Relaxed structures from a DFT study of the gas-phase ligand exchange WOCl4 + Al(N(CH3)2)3 → WO(N(CH3)2)Cl3 + Al(N(CH3)2)2Cl

They can include metastable forms and fragments. Learned potentials proposed many of the starting structures.

A free molecule (2 C, 3 Cl, 6 H, 1 N, 1 O and 1 W atoms, singlet), relaxed in ωB97X-D3(BJ):
14
pbc="F F F"
W -0.977 -0.599 -1.097
C 0.902 -0.81 1.253
H 0.607 -0.479 2.263
H 1.991 -0.676 1.137
H 0.654 -1.871 1.133
N 0.205 -0.015 0.257
C 0.456 1.415 0.312
H 0.135 1.816 1.287
H -0.11 1.94 -0.475
H 1.528 1.616 0.151
Cl 0.743 -0.296 -2.644
Cl -2.339 0.012 -2.88
Cl -2.751 0.198 0.193
O -1.043 -2.251 -0.89

The products' complex (1 Al, 6 C, 4 Cl, 18 H, 3 N, 1 O and 1 W atoms, singlet), relaxed in ωB97X-D3(BJ):
34
pbc="F F F"
W 1.19 2.706 0.557
Cl 0.516 1.432 -1.494
Cl -0.526 4.18 -0.021
Cl 1.304 3.696 2.613
Cl -0.94 1.304 1.417
O 2.425 3.385 -0.336
Al -0.896 0.016 -0.398
C -3.265 1.214 -1.398
H -3.429 1.415 -2.475
H -4.262 1.14 -0.92
H -2.759 2.094 -0.97
N -2.478 0.015 -1.188
C -3.088 -1.178 -1.736
H -2.449 -2.057 -1.554
H -3.245 -1.099 -2.831
H -4.077 -1.382 -1.279
C 1.855 0.297 2.278
H 1.341 -0.605 1.912
H 2.797 0.011 2.772
H 1.216 0.816 2.999
N 2.174 1.169 1.15
C 3.326 0.664 0.4
H 4.18 0.531 1.083
H 3.604 1.35 -0.406
H 3.062 -0.314 -0.035
C -0.44 -2.394 0.955
H -1.114 -1.879 1.66
H -0.996 -3.258 0.536
H 0.4 -2.811 1.548
N 0.028 -1.481 -0.069
C 0.941 -2.111 -0.998
H 1.285 -1.393 -1.759
H 0.482 -2.968 -1.533
H 1.84 -2.505 -0.481

An intermediate (1 Al, 6 C, 4 Cl, 18 H, 3 N, 1 O and 1 W atoms, singlet), relaxed in ωB97X-D3(BJ):
34
pbc="F F F"
W -1.337 -1.857 -2.084
Cl -0.391 -3.717 -1.143
Cl -1.643 0.216 -2.979
Cl 1.211 -1.034 -2.068
Cl -0.882 -2.704 -4.158
O -2.938 -2.275 -1.87
Al 0.575 0.083 -0.245
C -0.249 2.713 0.4
H 0.45 3.537 0.649
H -1.197 3.185 0.064
H -0.466 2.183 1.344
N 0.297 1.815 -0.593
C 0.637 2.502 -1.82
H -0.248 2.987 -2.281
H 1.049 1.801 -2.562
H 1.392 3.296 -1.652
C 2.131 -1.712 1.363
H 1.804 -2.133 2.337
H 1.808 -2.407 0.571
H 3.239 -1.724 1.363
N 1.616 -0.38 1.133
C 2.172 0.588 2.056
H 1.838 1.605 1.806
H 3.28 0.591 2.027
H 1.877 0.383 3.106
C -2.291 0.093 0.049
H -2.203 0.521 1.058
H -2.241 0.909 -0.675
H -3.264 -0.418 -0.032
N -1.176 -0.875 -0.165
C -1.207 -1.778 1.02
H -1.162 -1.166 1.931
H -2.133 -2.374 1.025
H -0.349 -2.452 1.025

An intermediate (1 Al, 6 C, 4 Cl, 18 H, 3 N, 1 O and 1 W atoms, singlet), relaxed in ωB97X-V:
34
pbc="F F F"
W -1.352 -1.911 -2.107
Cl -0.36 -3.733 -1.129
Cl -1.703 0.145 -3.044
Cl 1.228 -1.005 -2.098
Cl -0.885 -2.79 -4.169
O -2.943 -2.351 -1.871
Al 0.606 0.094 -0.249
C -0.21 2.721 0.442
H 0.48 3.564 0.66
H -1.182 3.172 0.143
H -0.377 2.189 1.396
N 0.318 1.834 -0.574
C 0.579 2.534 -1.816
H -0.344 2.99 -2.236
H 0.984 1.851 -2.579
H 1.312 3.356 -1.677
C 2.122 -1.722 1.387
H 1.782 -2.125 2.365
H 1.791 -2.423 0.6
H 3.231 -1.756 1.393
N 1.636 -0.38 1.138
C 2.219 0.581 2.056
H 1.916 1.608 1.798
H 3.328 0.55 2.028
H 1.917 0.392 3.108
C -2.28 0.108 0.008
H -2.185 0.551 1.012
H -2.223 0.917 -0.727
H -3.262 -0.391 -0.061
N -1.173 -0.879 -0.193
C -1.231 -1.763 1.013
H -1.182 -1.133 1.915
H -2.172 -2.34 1.026
H -0.386 -2.455 1.04

The reactants' complex (1 Al, 6 C, 4 Cl, 18 H, 3 N, 1 O and 1 W atoms, singlet), relaxed in ωB97X-D3(BJ):
34
pbc="F F F"
W 0.829 1.899 -1.896
Cl 2.345 2.55 -3.454
Cl -0.772 3.536 -2.365
Cl 1.716 3.403 -0.411
Cl -0.21 0.592 -3.453
O 1.622 0.533 -1.131
Al 0.409 -0.293 0.057
C -1.405 -2.442 -0.248
H -2.178 -2.526 -1.04
H -1.199 -3.471 0.112
H -1.862 -1.893 0.594
N -0.212 -1.775 -0.718
C 0.433 -2.477 -1.805
H 0.759 -3.496 -1.509
H 1.326 -1.932 -2.148
H -0.238 -2.59 -2.68
C -0.918 2.186 0.737
H -1.627 1.727 1.442
H 0.012 2.384 1.275
H -1.336 3.139 0.377
N -0.695 1.255 -0.395
C -2.03 0.885 -0.917
H -1.942 0.076 -1.648
H -2.523 1.752 -1.381
H -2.655 0.53 -0.083
C 1.815 0.714 2.365
H 2.792 0.326 2.716
H 2.032 1.538 1.669
H 1.302 1.145 3.25
N 1.036 -0.323 1.723
C 0.875 -1.492 2.566
H 1.853 -1.912 2.875
H 0.313 -1.262 3.494
H 0.332 -2.286 2.031
